Relaxed structures: SrTl3

The outermost plane of Sr on both faces of a (111) film of SrTl3 was replaced by Ca, Ba or La. The film has 12 atoms in its cell. They relaxed, at the in-plane lattice that an earlier step gave it.

A (111) film of SrTl3, about 8 Å thick, relaxed in PBEsol (Quantum ESPRESSO):
12
Lattice="6.8927 0 0 -3.4463 5.9693 0 0 0 18.6306" pbc="T T F"
Sr 3.446 1.99 6.426
Tl 0 1.911 6.521
Tl -1.791 5.014 6.521
Tl 1.791 5.014 6.521
Tl 1.723 0.995 9.315
Tl 5.17 0.995 9.315
Sr 0 3.98 9.315
Tl 3.446 3.98 9.315
Tl 3.446 0.079 12.11
Tl 1.791 2.945 12.11
Tl 5.101 2.945 12.11
Sr 0 0 12.205

A (111) film of SrTl3, about 8 Å thick, relaxed in LDA+SOC (our DFT code):
12
Lattice="6.8927 0 0 -3.4463 5.9693 0 0 0 18.6306" pbc="T T F"
Sr 3.446 1.99 6.557
Tl 0 1.858 6.699
Tl -1.837 5.04 6.699
Tl 1.837 5.04 6.699
Tl 1.723 0.995 9.315
Tl 5.17 0.995 9.315
Sr 0 3.98 9.315
Tl 3.446 3.98 9.315
Tl 3.446 0.131 11.932
Tl 1.837 2.919 11.932
Tl 5.056 2.919 11.932
Sr 0 0 12.074

A (111) film of SrTl3, about 8 Å thick, relaxed in optB88-vdW (CP2K):
12
Lattice="6.8927 0 0 -3.4463 5.9693 0 0 0 18.6306" pbc="T T F"
Sr 3.446 1.99 6.338
Tl 0 1.948 6.361
Tl -1.759 4.995 6.361
Tl 1.759 4.995 6.361
Tl 1.723 0.995 9.315
Tl 5.17 0.995 9.315
Sr 0 3.98 9.315
Tl 3.446 3.98 9.315
Sr 0 0 12.292
Tl 3.446 0.042 12.27
Tl 1.759 2.964 12.27
Tl 5.133 2.964 12.27

A (111) film of SrTl3, about 8 Å thick, with Ca for the outermost Sr, relaxed in PBEsol (Quantum ESPRESSO):
12
Lattice="6.8927 0 0 -3.4463 5.9693 0 0 0 18.7803" pbc="T T F"
Tl 0 1.915 6.568
Tl -1.788 5.012 6.568
Tl 1.788 5.012 6.568
Ca 3.446 1.99 6.729
Tl 1.723 0.995 9.39
Tl 5.17 0.995 9.39
Sr 0 3.98 9.39
Tl 3.446 3.98 9.39
Ca 0 0 12.051
Tl 3.446 0.075 12.212
Tl 1.788 2.947 12.212
Tl 5.105 2.947 12.212

A (111) film of SrTl3, about 8 Å thick, with Ca for the outermost Sr, relaxed in LDA+SOC (our DFT code):
12
Lattice="6.8927 0 0 -3.4463 5.9693 0 0 0 18.7803" pbc="T T F"
Tl 0 1.865 6.75
Tl -1.831 5.037 6.75
Tl 1.831 5.037 6.75
Ca 3.446 1.99 6.864
Tl 1.723 0.995 9.39
Tl 5.17 0.995 9.39
Sr 0 3.98 9.39
Tl 3.446 3.98 9.39
Ca 0 0 11.917
Tl 3.446 0.125 12.03
Tl 1.831 2.922 12.03
Tl 5.061 2.922 12.03

A (111) film of SrTl3, about 8 Å thick, with Ba for the outermost Sr, relaxed in PBEsol (Quantum ESPRESSO):
12
Lattice="6.8927 0 0 -3.4463 5.9693 0 0 0 18.7803" pbc="T T F"
Ba 3.446 1.99 6.259
Tl 0 1.907 6.671
Tl -1.795 5.016 6.671
Tl 1.795 5.016 6.671
Tl 1.723 0.995 9.39
Tl 5.17 0.995 9.39
Sr 0 3.98 9.39
Tl 3.446 3.98 9.39
Tl 3.446 0.083 12.109
Tl 1.795 2.943 12.109
Tl 5.098 2.943 12.109
Ba 0 0 12.521

A (111) film of SrTl3, about 8 Å thick, with Ba for the outermost Sr, relaxed in LDA+SOC (our DFT code):
12
Lattice="6.8927 0 0 -3.4463 5.9693 0 0 0 18.7803" pbc="T T F"
Ba 3.446 1.99 6.384
Tl 0 1.856 6.817
Tl -1.839 5.041 6.817
Tl 1.839 5.041 6.817
Tl 1.723 0.995 9.39
Tl 5.17 0.995 9.39
Sr 0 3.98 9.39
Tl 3.446 3.98 9.39
Tl 3.446 0.133 11.963
Tl 1.839 2.918 11.963
Tl 5.054 2.918 11.963
Ba 0 0 12.397

A (111) film of SrTl3, about 8 Å thick, with Ba for the outermost Sr, relaxed in optB88-vdW (CP2K):
12
Lattice="6.8927 0 0 -3.4463 5.9693 0 0 0 18.7803" pbc="T T F"
Ba 3.446 1.99 6.082
Tl 0 1.939 6.542
Tl -1.767 5 6.542
Tl 1.767 5 6.542
Tl 1.723 0.995 9.39
Tl 5.17 0.995 9.39
Sr 0 3.98 9.39
Tl 3.446 3.98 9.39
Tl 3.446 0.05 12.238
Tl 1.767 2.959 12.238
Tl 5.126 2.959 12.238
Ba 0 0 12.698

A (111) film of SrTl3, about 8 Å thick, with La for the outermost Sr, relaxed in PBEsol (Quantum ESPRESSO):
12
Lattice="6.8927 0 0 -3.4463 5.9693 0 0 0 18.7803" pbc="T T F"
Tl 0 1.92 6.53
Tl -1.784 5.009 6.53
Tl 1.784 5.009 6.53
La 3.446 1.99 6.705
Tl 1.723 0.995 9.39
Tl 5.17 0.995 9.39
Sr 0 3.98 9.39
Tl 3.446 3.98 9.39
La 0 0 12.075
Tl 3.446 0.07 12.25
Tl 1.784 2.95 12.25
Tl 5.109 2.95 12.25

A (111) film of SrTl3, about 8 Å thick, with La for the outermost Sr, relaxed in LDA+SOC (our DFT code):
12
Lattice="6.8927 0 0 -3.4463 5.9693 0 0 0 18.7803" pbc="T T F"
Tl 0 1.879 6.708
Tl -1.819 5.03 6.708
Tl 1.819 5.03 6.708
La 3.446 1.99 6.77
Tl 1.723 0.995 9.39
Tl 5.17 0.995 9.39
Sr 0 3.98 9.39
Tl 3.446 3.98 9.39
La 0 0 12.011
Tl 3.446 0.111 12.072
Tl 1.819 2.929 12.072
Tl 5.074 2.929 12.072
